Relaxed surfaces of HfZr2C2 (Fddd)

Miller indices refer to the conventional cell with roughly a = 9.4 Å, b = 6.6 Å, c = 19.9 Å. A slab's termination, or an adsorbate's site, needn't be the most stable one. Unless it was free, the lattice is the bulk crystal's, which may come from another functional.

A (013) slab (32 C, 16 Hf and 32 Zr atoms), relaxed in r2SCAN:
80
Lattice="9.3429 0 0 0 14.0912 0 0 0 22.2052" pbc="T T F"
C 1.156 3.465 7.541
C 3.516 10.511 7.541
C 3.458 1.202 7.592
C 8.18 1.178 7.559
Zr 8.289 3.497 7.581
C 8.172 5.887 7.614
C 1.213 8.247 7.592
C 5.835 8.224 7.559
Zr 5.726 10.543 7.581
C 5.843 12.933 7.614
Hf 5.843 1.113 7.711
Hf 1.134 1.256 7.694
Zr 3.39 3.402 7.669
Zr 1.098 5.892 7.697
Zr 5.923 5.982 7.676
Hf 8.172 8.159 7.711
Hf 3.537 8.302 7.694
Zr 1.281 10.448 7.669
Zr 3.574 12.937 7.697
Zr 8.092 13.027 7.676
Zr 3.573 1.145 9.891
Zr 8.116 1.111 9.95
C 5.843 1.158 9.912
C 3.484 3.523 9.934
C 1.15 5.869 9.916
C 5.829 5.875 9.903
Hf 8.168 5.935 9.893
Zr 1.099 8.191 9.891
Zr 5.898 8.157 9.95
C 8.171 8.204 9.912
C 1.188 10.569 9.934
C 3.521 12.915 9.916
C 8.186 12.921 9.903
Hf 5.846 12.981 9.893
Zr 5.756 3.528 10.004
Zr 1.209 3.594 9.972
Hf 3.484 5.796 9.984
Zr 3.462 10.64 9.972
Zr 8.258 10.574 10.004
Hf 1.187 12.842 9.984
Hf 3.484 3.595 12.221
Zr 1.209 5.797 12.233
Zr 5.756 5.863 12.201
Hf 1.187 10.64 12.221
Zr 3.462 12.842 12.233
Zr 8.258 12.909 12.201
Zr 1.099 1.2 12.314
Zr 5.898 1.235 12.256
C 8.171 1.187 12.293
C 1.15 3.522 12.289
C 5.829 3.516 12.303
Hf 8.168 3.456 12.312
C 3.484 5.868 12.271
Zr 3.573 8.246 12.314
C 5.843 8.233 12.293
Zr 8.116 8.28 12.256
Hf 5.846 10.502 12.312
C 3.521 10.568 12.289
C 8.186 10.562 12.303
C 1.188 12.913 12.271
Hf 3.537 1.09 14.511
Hf 8.172 1.233 14.494
Zr 5.923 3.409 14.529
Zr 1.098 3.5 14.508
Zr 3.39 5.989 14.536
Hf 1.134 8.135 14.511
Hf 5.843 8.278 14.494
Zr 3.574 10.545 14.508
Zr 8.092 10.455 14.529
Zr 1.281 13.035 14.536
C 1.213 1.144 14.613
C 5.835 1.167 14.646
C 8.172 3.504 14.591
Zr 8.289 5.894 14.624
C 3.458 8.189 14.613
C 8.18 8.213 14.646
C 5.843 10.55 14.591
Zr 5.726 12.94 14.624
C 1.156 5.926 14.665
C 3.516 12.971 14.665

A (013) slab with F added as an adsorbate (32 C, 1 F, 16 Hf and 32 Zr atoms), relaxed in r2SCAN with the first 40 atoms held:
81
Lattice="9.3429 0 0 0 14.0912 0 0 0 22.2052" pbc="T T F"
C 3.458 1.202 6.342
C 8.18 1.178 6.309
C 1.156 3.465 6.291
Zr 8.289 3.497 6.331
C 1.213 8.247 6.342
C 5.835 8.224 6.309
C 3.516 10.511 6.291
Zr 5.726 10.543 6.331
Hf 1.134 1.256 6.444
Zr 3.39 3.402 6.419
Zr 1.098 5.892 6.447
C 8.172 5.887 6.364
Zr 5.923 5.982 6.426
Hf 3.537 8.302 6.444
Zr 1.281 10.448 6.419
Zr 3.574 12.937 6.447
C 5.843 12.933 6.364
Zr 8.092 13.027 6.426
Hf 5.843 1.113 6.461
Hf 8.172 8.159 6.461
Zr 3.573 1.145 8.641
Hf 8.168 5.935 8.643
Zr 1.099 8.191 8.641
Hf 5.846 12.981 8.643
Zr 8.116 1.111 8.7
C 5.843 1.158 8.662
C 3.484 3.523 8.684
Zr 1.209 3.594 8.722
Hf 3.484 5.796 8.734
C 1.15 5.869 8.666
C 5.829 5.875 8.653
Zr 5.898 8.157 8.7
C 8.171 8.204 8.662
C 1.188 10.569 8.684
Zr 3.462 10.64 8.722
Hf 1.187 12.842 8.734
C 3.521 12.915 8.666
C 8.186 12.921 8.653
Zr 5.756 3.528 8.754
Zr 8.258 10.574 8.754
Zr 5.763 5.864 10.942
Zr 5.886 1.245 11.011
C 1.139 3.519 11.037
Hf 3.479 3.588 10.96
Zr 1.221 5.792 10.989
C 3.493 5.86 11.026
C 5.851 8.236 11.038
Zr 8.126 8.278 11.007
Hf 1.191 10.638 10.973
C 3.522 10.559 11.038
C 8.192 10.561 11.049
Zr 3.461 12.839 10.984
C 1.185 12.913 11.017
Zr 8.255 12.91 10.953
Zr 1.09 1.198 11.07
C 8.157 1.196 11.052
C 5.825 3.517 11.054
Hf 8.153 3.466 11.071
Zr 3.582 8.234 11.081
Hf 5.851 10.504 11.057
Hf 3.53 1.065 13.239
Hf 5.86 8.298 13.235
Hf 8.15 1.241 13.253
Zr 1.076 3.493 13.251
Zr 5.865 3.457 13.332
C 8.148 3.512 13.338
Zr 3.447 5.931 13.343
Hf 1.167 8.121 13.266
Zr 3.58 10.54 13.258
Zr 8.112 10.454 13.274
C 5.853 10.552 13.33
Zr 1.273 13.028 13.282
C 1.202 1.143 13.371
C 5.818 1.19 13.406
C 1.185 5.912 13.421
Zr 8.324 5.898 13.373
C 3.493 8.166 13.38
C 8.199 8.215 13.401
Zr 5.725 12.942 13.359
C 3.514 12.96 13.406
F 4.684 4.708 14.667

A (013) slab with F added as an adsorbate (32 C, 1 F, 16 Hf and 32 Zr atoms), relaxed in r2SCAN with the first 40 atoms held:
81
Lattice="9.3429 0 0 0 14.0912 0 0 0 22.2052" pbc="T T F"
C 3.458 1.202 6.342
C 8.18 1.178 6.309
C 1.156 3.465 6.291
Zr 8.289 3.497 6.331
C 1.213 8.247 6.342
C 5.835 8.224 6.309
C 3.516 10.511 6.291
Zr 5.726 10.543 6.331
Hf 1.134 1.256 6.444
Zr 3.39 3.402 6.419
Zr 1.098 5.892 6.447
C 8.172 5.887 6.364
Zr 5.923 5.982 6.426
Hf 3.537 8.302 6.444
Zr 1.281 10.448 6.419
Zr 3.574 12.937 6.447
C 5.843 12.933 6.364
Zr 8.092 13.027 6.426
Hf 5.843 1.113 6.461
Hf 8.172 8.159 6.461
Zr 3.573 1.145 8.641
Hf 8.168 5.935 8.643
Zr 1.099 8.191 8.641
Hf 5.846 12.981 8.643
Zr 8.116 1.111 8.7
C 5.843 1.158 8.662
C 3.484 3.523 8.684
Zr 1.209 3.594 8.722
Hf 3.484 5.796 8.734
C 1.15 5.869 8.666
C 5.829 5.875 8.653
Zr 5.898 8.157 8.7
C 8.171 8.204 8.662
C 1.188 10.569 8.684
Zr 3.462 10.64 8.722
Hf 1.187 12.842 8.734
C 3.521 12.915 8.666
C 8.186 12.921 8.653
Zr 5.756 3.528 8.754
Zr 8.258 10.574 8.754
Zr 5.763 5.861 10.9
Zr 5.901 1.24 11.004
C 8.174 1.191 11.043
C 1.154 3.522 11.039
Hf 3.482 3.591 10.969
Zr 1.211 5.799 10.983
C 3.495 5.866 11.028
Zr 8.112 8.275 11.005
Hf 1.186 10.639 10.971
C 3.52 10.565 11.039
Zr 3.464 12.842 10.987
C 1.186 12.913 11.024
Zr 8.257 12.909 10.953
Zr 1.102 1.202 11.072
C 5.829 3.525 11.056
Hf 8.172 3.463 11.065
Zr 3.571 8.248 11.063
C 5.841 8.22 11.051
Hf 5.845 10.501 11.059
C 8.184 10.558 11.052
Hf 8.169 1.237 13.246
Hf 5.84 8.291 13.237
Hf 3.544 1.09 13.26
Zr 5.927 3.398 13.275
Zr 1.1 3.504 13.263
Zr 8.309 5.893 13.341
Zr 3.376 5.999 13.282
Hf 1.127 8.13 13.253
Zr 8.084 10.447 13.282
Zr 3.579 10.547 13.261
Zr 5.727 12.937 13.345
Zr 1.281 13.035 13.288
C 1.216 1.146 13.368
C 5.84 1.182 13.412
C 8.171 3.506 13.35
C 1.159 5.918 13.432
C 3.46 8.192 13.369
C 8.173 8.208 13.416
C 5.843 10.542 13.353
C 3.514 12.97 13.413
F 5.759 5.879 13.702
